Relaxed surfaces of Zn4InGaO7 (P63/mmc)

Miller indices refer to the conventional cell with roughly a = 3.3 Å, c = 33.4 Å. A slab's termination, or an adsorbate's site, needn't be the most stable one. Unless it was free, the lattice is the bulk crystal's, which may come from another functional.

A (10-10) slab (8 Ga, 8 In, 56 O and 32 Zn atoms), relaxed in r2SCAN with the first 38 atoms held:
104
Lattice="3.2791 0 0 0 32.8332 0 0 0 24.7527" pbc="T T F"
In 0 0 10.956
O 0 3.659 10.956
Zn 0 5.625 10.956
O 0 8.208 10.956
Zn 0 10.791 10.956
O 0 12.757 10.956
In 0 16.417 10.956
O 0 20.076 10.956
Zn 0 22.042 10.956
O 0 24.625 10.956
Zn 0 27.208 10.956
O 0 29.174 10.956
O 1.64 1.088 11.903
Zn 1.64 3.045 11.903
O 1.64 6.239 11.903
Ga 1.64 8.208 11.903
O 1.64 10.178 11.903
Zn 1.64 13.371 11.903
O 1.64 15.329 11.903
O 0 17.504 12.85
Zn 0 19.462 12.85
O 0 22.655 12.85
Ga 0 24.625 12.85
O 0 26.595 12.85
Zn 0 29.788 12.85
O 0 31.745 12.85
In 1.64 0 13.796
O 1.64 3.659 13.796
Zn 1.64 5.625 13.796
O 1.64 8.208 13.796
Zn 1.64 10.791 13.796
O 1.64 12.757 13.796
In 1.64 16.417 13.796
O 1.64 20.076 13.796
Zn 1.64 22.042 13.796
O 1.64 24.625 13.796
Zn 1.64 27.208 13.796
O 1.64 29.174 13.796
O 0 22.808 7.03
O 0 26.441 7.03
O 0 17.477 7.199
O 0 31.773 7.199
Ga 0 24.625 7.279
Zn 0 19.314 7.57
Zn 0 29.936 7.57
Zn 1.64 22.193 7.966
Zn 1.64 27.057 7.966
O 1.64 8.208 8.135
In 1.64 16.493 8.127
O 1.64 20.153 8.104
O 1.64 29.097 8.104
In 1.64 32.757 8.127
O 1.64 3.666 8.197
O 1.64 12.751 8.197
O 1.64 24.625 8.214
Zn 1.64 5.538 8.366
Zn 1.64 10.879 8.366
O 0 1.044 9
Zn 0 3.066 8.982
Ga 0 8.208 8.955
Zn 0 13.35 8.982
O 0 15.373 9
O 0 6.208 9.072
O 0 10.209 9.072
O 1.64 17.547 10.024
O 1.64 22.617 9.977
O 1.64 26.632 9.977
O 1.64 31.703 10.024
Zn 1.64 19.511 10.088
Ga 1.64 24.625 10.061
Zn 1.64 29.739 10.088
O 0 1.13 14.728
Zn 0 3.094 14.665
Ga 0 8.208 14.692
Zn 0 13.323 14.665
O 0 15.286 14.728
O 0 6.201 14.775
O 0 10.216 14.775
O 1.64 22.624 15.681
O 1.64 26.626 15.681
O 1.64 17.461 15.753
Zn 1.64 19.483 15.771
Ga 1.64 24.625 15.798
Zn 1.64 29.767 15.771
O 1.64 31.789 15.753
Zn 0 21.954 16.387
Zn 0 27.295 16.387
O 0 8.208 16.539
In 0 0.077 16.626
O 0 3.737 16.649
O 0 12.68 16.649
In 0 16.34 16.626
O 0 20.083 16.555
O 0 24.625 16.618
O 0 29.167 16.555
Zn 0 5.776 16.787
Zn 0 10.64 16.787
Zn 1.64 2.897 17.183
Zn 1.64 13.519 17.183
Ga 1.64 8.208 17.474
O 1.64 1.06 17.554
O 1.64 15.356 17.554
O 1.64 6.392 17.723
O 1.64 10.025 17.723

A (11-20) slab (14 Ga, 14 In, 98 O and 56 Zn atoms), relaxed in r2SCAN:
182
Lattice="5.6796 0 0 0 32.8332 0 0 0 24.1774" pbc="T T F"
O 4.762 6.388 7.044
O 4.762 10.029 7.044
O 0.918 22.804 7.044
O 0.918 26.445 7.044
O 4.56 1.066 7.147
O 4.56 15.351 7.147
O 1.12 17.482 7.147
O 1.12 31.768 7.147
O 2.686 8.208 7.176
O 2.993 24.625 7.176
In 2.84 0 7.301
O 2.773 3.835 7.251
Zn 2.977 5.727 7.339
Ga 4.534 8.208 7.259
Zn 2.977 10.689 7.339
O 2.773 12.581 7.251
In 2.84 16.417 7.301
O 2.906 20.252 7.251
Zn 2.702 22.144 7.339
Ga 1.145 24.625 7.259
Zn 2.702 27.106 7.339
O 2.906 28.998 7.251
Zn 4.379 2.921 7.499
Zn 4.379 13.496 7.499
Zn 1.301 19.338 7.499
Zn 1.301 29.912 7.499
In 0 0 8.722
Zn 5.602 5.696 8.713
Zn 5.602 10.72 8.713
In 0 16.417 8.722
Zn 0.077 22.113 8.713
Zn 0.077 27.137 8.713
O 1.85 1.144 8.809
Zn 1.786 3.144 8.784
O 5.573 3.689 8.803
O 1.814 6.219 8.835
Ga 1.802 8.208 8.78
O 1.814 10.198 8.835
O 5.573 12.728 8.803
Zn 1.786 13.272 8.784
O 1.85 15.273 8.809
O 3.83 17.56 8.809
Zn 3.894 19.561 8.784
O 0.106 20.106 8.803
O 3.866 22.636 8.835
Ga 3.878 24.625 8.78
O 3.866 26.614 8.835
O 0.106 29.144 8.803
Zn 3.894 29.689 8.784
O 3.83 31.689 8.809
O 5.6 8.208 8.875
O 0.08 24.625 8.875
O 4.723 1.079 10.41
O 4.649 6.21 10.429
O 4.649 10.206 10.429
O 4.723 15.337 10.41
O 0.956 17.496 10.41
O 1.031 22.627 10.429
O 1.031 26.623 10.429
O 0.956 31.754 10.41
In 2.84 0 10.457
Zn 4.654 3.055 10.477
O 2.764 3.644 10.461
Zn 2.757 5.624 10.471
O 2.749 8.208 10.458
Ga 4.634 8.208 10.463
Zn 2.757 10.792 10.471
O 2.764 12.773 10.461
Zn 4.654 13.362 10.477
In 2.84 16.417 10.457
Zn 1.025 19.472 10.477
O 2.915 20.06 10.461
Zn 2.922 22.041 10.471
Ga 1.046 24.625 10.463
O 2.931 24.625 10.458
Zn 2.922 27.209 10.471
O 2.915 29.19 10.461
Zn 1.025 29.778 10.477
In 0 0 12.089
O 1.88 1.075 12.089
Zn 1.825 3.043 12.089
O 5.615 3.646 12.089
Zn 5.582 5.633 12.089
O 1.793 6.23 12.089
Ga 1.801 8.208 12.089
O 5.583 8.208 12.089
O 1.793 10.186 12.089
Zn 5.582 10.783 12.089
O 5.615 12.77 12.089
Zn 1.825 13.373 12.089
O 1.88 15.342 12.089
In 0 16.417 12.089
O 3.799 17.491 12.089
Zn 3.855 19.46 12.089
O 0.064 20.063 12.089
Zn 0.098 22.05 12.089
O 3.886 22.647 12.089
O 0.097 24.625 12.089
Ga 3.879 24.625 12.089
O 3.886 26.603 12.089
Zn 0.098 27.2 12.089
O 0.064 29.187 12.089
Zn 3.855 29.79 12.089
O 3.799 31.758 12.089
In 2.84 0 13.721
Zn 4.654 3.055 13.701
O 2.764 3.644 13.717
Zn 2.757 5.624 13.706
O 4.649 6.21 13.748
O 2.749 8.208 13.719
Ga 4.634 8.208 13.714
O 4.649 10.206 13.748
Zn 2.757 10.792 13.706
O 2.764 12.773 13.717
Zn 4.654 13.362 13.701
In 2.84 16.417 13.721
Zn 1.025 19.472 13.701
O 2.915 20.06 13.717
Zn 2.922 22.041 13.706
O 1.031 22.627 13.748
Ga 1.046 24.625 13.714
O 2.931 24.625 13.719
O 1.031 26.623 13.748
Zn 2.922 27.209 13.706
O 2.915 29.19 13.717
Zn 1.025 29.778 13.701
O 4.723 1.079 13.767
O 4.723 15.337 13.767
O 0.956 17.496 13.767
O 0.956 31.754 13.767
O 1.814 6.219 15.343
O 5.6 8.208 15.303
O 1.814 10.198 15.343
O 3.866 22.636 15.343
O 0.08 24.625 15.303
O 3.866 26.614 15.343
O 1.85 1.144 15.369
Zn 1.786 3.144 15.393
O 5.573 3.689 15.374
Ga 1.802 8.208 15.397
O 5.573 12.728 15.374
Zn 1.786 13.272 15.393
O 1.85 15.273 15.369
O 3.83 17.56 15.369
Zn 3.894 19.561 15.393
O 0.106 20.106 15.374
Ga 3.878 24.625 15.397
O 0.106 29.144 15.374
Zn 3.894 29.689 15.393
O 3.83 31.689 15.369
In 0 0 15.456
Zn 5.602 5.696 15.464
Zn 5.602 10.72 15.464
In 0 16.417 15.456
Zn 0.077 22.113 15.464
Zn 0.077 27.137 15.464
Zn 4.379 2.921 16.679
Zn 4.379 13.496 16.679
Zn 1.301 19.338 16.679
Zn 1.301 29.912 16.679
Zn 2.977 5.727 16.839
Zn 2.977 10.689 16.839
Zn 2.702 22.144 16.839
Zn 2.702 27.106 16.839
In 2.84 0 16.876
O 2.773 3.835 16.927
Ga 4.534 8.208 16.919
O 2.773 12.581 16.927
In 2.84 16.417 16.876
O 2.906 20.252 16.927
Ga 1.145 24.625 16.919
O 2.906 28.998 16.927
O 4.56 1.066 17.031
O 2.686 8.208 17.001
O 4.56 15.351 17.031
O 1.12 17.482 17.031
O 2.993 24.625 17.001
O 1.12 31.768 17.031
O 4.762 6.388 17.133
O 4.762 10.029 17.133
O 0.918 22.804 17.133
O 0.918 26.445 17.133

A (11-22) slab (14 Ga, 14 In, 98 O and 56 Zn atoms), relaxed in r2SCAN:
182
Lattice="5.6796 0 0 0 32.9966 0 0 0 27.1754" pbc="T T F"
O 2.044 0.872 7.177
Zn 1.486 2.561 7.604
O 0.057 3.728 7.566
O 1.931 6.444 7.589
Zn 0.277 5.56 7.825
Ga 1.746 8.226 8.002
O 5.575 8.438 7.96
O 2.028 10.046 7.986
Zn 0.124 10.532 8.307
O 5.624 12.434 8.433
O 1.721 15.214 8.577
In 3.084 0.186 8.684
Zn 1.546 13.324 8.75
In 0.007 16.269 8.823
O 3.958 17.337 8.763
O 4.928 1.042 8.909
Zn 4.657 3.004 8.996
O 2.758 3.496 9.03
Zn 2.825 5.507 9.132
O 0.043 20.071 9.11
O 3.802 22.784 9.167
O 4.729 6.069 9.263
Zn 4.108 19.144 9.293
Zn 5.474 21.913 9.388
Ga 4.676 8.051 9.519
O 0.127 24.804 9.497
O 3.669 26.41 9.536
O 2.799 7.989 9.614
Ga 3.964 24.584 9.559
Zn 2.784 10.526 9.737
O 4.659 9.999 9.88
Zn 5.547 26.936 9.859
O 2.75 12.51 10.017
Zn 4.656 12.994 10.025
O 0.011 28.857 9.972
O 3.827 31.664 10.061
O 4.703 14.998 10.228
In 2.844 16.127 10.236
Zn 4.096 29.761 10.265
O 1.956 0.798 10.447
O 1.001 17.283 10.423
In 0.022 32.897 10.406
Zn 1.848 2.837 10.643
Zn 1.057 19.27 10.577
O 2.931 19.884 10.63
Zn 2.877 21.912 10.734
O 5.626 3.341 10.75
O 0.973 22.441 10.839
Zn 5.624 5.327 10.896
O 1.864 5.841 10.918
Ga 1.015 24.434 11.062
Ga 1.831 7.829 11.189
O 5.621 7.791 11.19
O 2.892 24.35 11.156
Zn 2.902 26.934 11.272
O 1.83 9.808 11.393
O 1.032 26.398 11.395
Zn 5.631 10.413 11.514
O 2.911 28.939 11.55
Zn 1.003 29.431 11.547
O 5.629 12.383 11.674
Zn 1.838 12.957 11.734
O 0.927 31.461 11.733
O 1.89 14.93 11.832
In 2.836 32.501 11.946
In 5.679 15.992 11.963
O 3.8 17.09 12.007
O 4.695 0.614 12.137
Zn 3.857 19.06 12.238
Zn 4.674 2.601 12.297
O 2.784 3.153 12.349
O 0.066 19.67 12.27
Zn 0.062 21.653 12.446
Zn 2.766 5.137 12.542
O 3.841 22.219 12.491
O 4.669 5.692 12.594
O 0.065 24.201 12.722
Ga 3.859 24.209 12.737
O 2.768 7.636 12.819
Ga 4.672 7.659 12.821
O 3.85 26.205 12.913
Zn 0.057 26.788 13.039
O 4.659 9.615 13.054
Zn 2.769 10.223 13.089
O 0.057 28.772 13.185
O 2.793 12.201 13.285
Zn 4.681 12.808 13.343
Zn 3.84 29.294 13.289
O 4.721 14.772 13.495
O 3.794 31.277 13.462
In 2.84 15.847 13.588
In 0 32.345 13.588
O 1.885 0.416 13.714
O 0.959 16.921 13.68
Zn 0.999 18.885 13.832
Zn 1.839 2.399 13.887
O 2.886 19.492 13.89
O 5.623 2.921 13.99
Zn 5.623 4.905 14.136
Zn 2.911 21.47 14.086
O 1.021 22.078 14.122
O 1.829 5.488 14.262
Ga 1.821 7.484 14.439
Ga 1.008 24.034 14.355
O 2.911 24.057 14.357
O 5.615 7.492 14.453
O 1.011 26.001 14.582
Zn 2.914 26.556 14.633
O 1.839 9.474 14.684
Zn 5.618 10.04 14.729
O 2.895 28.54 14.827
O 5.613 12.023 14.905
Zn 1.822 12.633 14.938
Zn 1.006 29.092 14.879
O 0.985 31.079 15.038
O 1.879 14.603 15.169
In 0.001 15.701 15.212
In 2.843 32.188 15.229
O 3.789 16.763 15.343
O 4.752 0.232 15.443
Zn 3.841 18.736 15.441
O 0.051 19.31 15.502
Zn 4.677 2.262 15.628
O 2.769 2.754 15.626
Zn 0.049 21.281 15.661
O 4.648 5.295 15.781
O 3.849 21.886 15.782
Zn 2.778 4.759 15.903
O 2.788 7.343 16.02
O 0.059 23.902 15.986
Ga 3.848 23.864 15.986
Ga 4.665 7.259 16.113
O 4.706 9.252 16.337
O 3.816 25.852 16.257
Zn 0.055 26.366 16.28
Zn 2.803 9.781 16.442
O 0.054 28.352 16.425
O 2.749 11.809 16.545
Zn 3.831 28.856 16.533
Zn 4.623 12.423 16.598
O 3.724 30.896 16.729
O 4.678 14.41 16.753
In 5.657 31.792 16.769
Zn 1.583 1.932 16.91
In 2.835 15.566 16.94
O 0.977 16.695 16.948
O 1.853 0.029 17.114
O 5.668 2.836 17.203
Zn 1.024 18.7 17.151
O 2.929 19.183 17.159
Zn 0.133 4.757 17.316
O 1.02 21.694 17.295
Zn 2.896 21.167 17.439
O 2.01 5.283 17.639
Ga 1.716 7.109 17.617
O 2.881 23.704 17.561
O 5.553 6.889 17.678
Ga 1.003 23.642 17.657
Zn 0.206 9.78 17.788
Zn 1.572 12.549 17.882
O 0.951 25.624 17.913
O 1.878 8.909 18.009
Zn 2.854 26.186 18.044
O 5.637 11.622 18.066
O 2.922 28.197 18.146
Zn 1.023 28.689 18.179
O 0.752 30.651 18.267
O 1.721 14.356 18.412
In 5.673 15.424 18.352
Zn 4.133 18.369 18.426
In 2.596 31.507 18.491
O 3.959 16.479 18.599
O 0.056 19.259 18.743
Zn 5.555 21.161 18.868
O 3.652 21.647 19.189
O 0.105 23.255 19.215
Ga 3.934 23.467 19.173
Zn 5.403 26.133 19.351
O 3.748 25.249 19.586
O 5.622 27.965 19.61
Zn 4.194 29.132 19.572
O 3.636 30.821 19.999

A (11-21) slab (14 Ga, 14 In, 98 O and 56 Zn atoms), relaxed in r2SCAN with the first 67 atoms held:
182
Lattice="5.6796 0 0 2.8398 32.8742 0 0 0 25.7047" pbc="T T F"
Zn 4.733 2.796 10.779
O 2.84 3.409 10.81
Zn 2.84 5.373 10.908
O 4.733 5.986 10.939
O 2.84 7.953 11.037
Ga 4.733 7.953 11.037
O 4.733 9.92 11.135
Zn 2.84 10.533 11.166
O 2.84 12.496 11.264
Zn 4.733 13.109 11.294
O 4.733 15.064 11.392
In 2.84 16.151 11.446
O 6.626 17.237 11.501
Zn 6.626 19.192 11.598
O 2.84 19.805 11.629
Zn 2.84 21.769 11.727
O 6.626 22.382 11.757
O 2.84 24.349 11.856
Ga 6.626 24.349 11.856
O 6.626 26.316 11.954
Zn 2.84 26.929 11.985
O 2.84 28.892 12.083
Zn 6.626 29.505 12.113
O 6.626 31.461 12.211
O 1.893 0.759 12.319
In 2.84 32.547 12.265
Zn 1.893 2.715 12.417
O 5.68 3.328 12.448
Zn 5.68 5.291 12.546
O 1.893 5.904 12.576
Ga 1.893 7.871 12.674
O 5.68 7.871 12.674
O 1.893 9.838 12.773
Zn 5.68 10.451 12.803
O 5.68 12.415 12.901
Zn 1.893 13.028 12.932
O 1.893 14.983 13.03
In 5.68 16.069 13.084
O 3.786 17.156 13.138
Zn 3.786 19.111 13.236
O 5.68 19.724 13.266
Zn 5.68 21.687 13.364
O 3.786 22.3 13.395
Ga 3.786 24.267 13.493
O 5.68 24.267 13.493
O 3.786 26.234 13.591
Zn 5.68 26.847 13.622
O 5.68 28.811 13.72
Zn 3.786 29.424 13.751
O 3.786 31.379 13.848
In 5.68 32.465 13.903
O 4.733 0.678 13.957
Zn 4.733 2.633 14.055
O 2.84 3.246 14.085
Zn 2.84 5.209 14.183
O 4.733 5.822 14.214
O 2.84 7.789 14.312
Ga 4.733 7.789 14.312
O 4.733 9.756 14.41
Zn 2.84 10.369 14.441
O 2.84 12.333 14.539
Zn 4.733 12.946 14.57
O 4.733 14.901 14.667
In 2.84 15.987 14.721
O 6.626 17.074 14.776
Zn 6.626 19.029 14.873
O 2.84 19.642 14.904
O 5.891 30.035 7.138
O 3.766 31.74 7.318
O 4.445 0.816 7.407
Zn 4.069 29.871 7.546
In 5.762 32.274 7.453
O 2.797 3.674 7.637
O 4.769 6.334 7.567
O 4.876 9.975 7.713
Zn 4.333 2.631 7.819
Zn 3.085 5.501 7.838
Ga 4.602 8.148 7.843
O 2.755 8.344 7.776
Zn 2.996 10.498 7.999
O 2.816 12.423 8.032
O 4.56 15.224 8.119
O 6.804 17.372 8.224
Zn 4.413 13.325 8.323
In 2.84 16.28 8.31
O 6.484 22.681 8.361
O 2.847 20.196 8.453
O 6.588 26.316 8.547
Zn 6.952 19.215 8.628
Zn 2.667 22.095 8.59
O 2.924 24.323 8.564
Ga 6.755 24.479 8.652
O 2.946 28.922 8.773
Zn 6.737 29.653 8.819
Zn 2.635 27.033 8.861
In 2.867 32.769 8.92
O 1.904 0.912 9.046
Zn 1.805 2.878 9.11
O 5.589 3.491 9.107
Zn 5.681 5.508 9.162
O 6.784 31.567 9.211
O 1.898 6.082 9.28
O 5.678 8.031 9.444
Ga 1.877 8.063 9.369
Zn 5.649 10.546 9.432
O 1.852 10.054 9.57
O 5.628 12.566 9.607
Zn 1.853 13.04 9.607
In 5.68 16.21 9.734
O 1.855 15.077 9.767
O 3.829 17.374 9.868
Zn 3.831 19.377 9.923
O 5.731 19.903 9.971
Zn 5.7 21.896 9.988
O 3.827 22.424 10.186
Ga 3.8 24.395 10.178
Zn 5.672 26.924 10.246
O 5.679 24.464 10.265
O 3.757 26.384 10.294
O 5.746 28.882 10.41
Zn 3.873 29.599 10.512
O 3.83 31.522 10.598
In 5.693 32.692 10.637
O 4.776 0.867 10.71
Zn 2.812 21.596 14.946
O 6.604 22.203 15.083
O 2.839 24.198 15.142
Ga 6.615 24.193 15.116
Zn 2.831 26.766 15.235
O 6.621 26.156 15.287
O 2.882 28.734 15.384
Zn 6.668 29.297 15.389
O 6.662 31.266 15.487
O 1.851 0.659 15.59
In 2.841 32.397 15.594
Zn 1.842 2.657 15.703
O 5.636 3.23 15.755
Zn 5.678 5.254 15.915
O 1.916 5.747 15.887
O 5.684 7.679 15.911
Ga 1.889 7.742 15.978
O 1.851 9.726 15.991
Zn 5.646 10.211 16.154
O 5.628 12.228 16.197
Zn 1.857 12.692 16.233
O 1.859 14.726 16.276
In 5.676 15.822 16.42
O 3.825 17.002 16.432
Zn 3.815 18.971 16.52
O 5.706 19.55 16.579
Zn 5.628 21.519 16.708
O 3.735 22.078 16.677
O 5.617 24.106 16.714
Zn 4.119 29.441 16.685
Ga 3.761 24.018 16.772
O 3.752 26.158 16.919
Zn 4.455 2.359 16.99
Zn 5.661 26.686 17.019
O 5.753 28.588 16.957
In 5.678 32.341 17.049
O 3.952 31.267 17.141
O 4.58 0.485 17.25
O 2.818 3.196 17.311
Zn 3.071 5.067 17.286
Ga 4.608 7.665 17.518
O 4.779 5.827 17.634
O 2.759 7.83 17.601
Zn 2.994 10.015 17.593
Zn 4.412 12.828 17.554
O 4.876 9.468 17.817
O 2.803 11.927 17.761
Zn 6.891 18.638 17.807
In 2.835 15.746 17.861
O 4.56 14.694 17.951
O 6.776 16.787 18.077
O 2.817 19.552 18.102
Zn 2.534 21.399 18.062
Ga 6.617 23.938 18.325
Zn 2.528 26.08 18.295
O 6.474 22.123 18.436
O 2.812 24.058 18.354
O 6.417 25.769 18.709
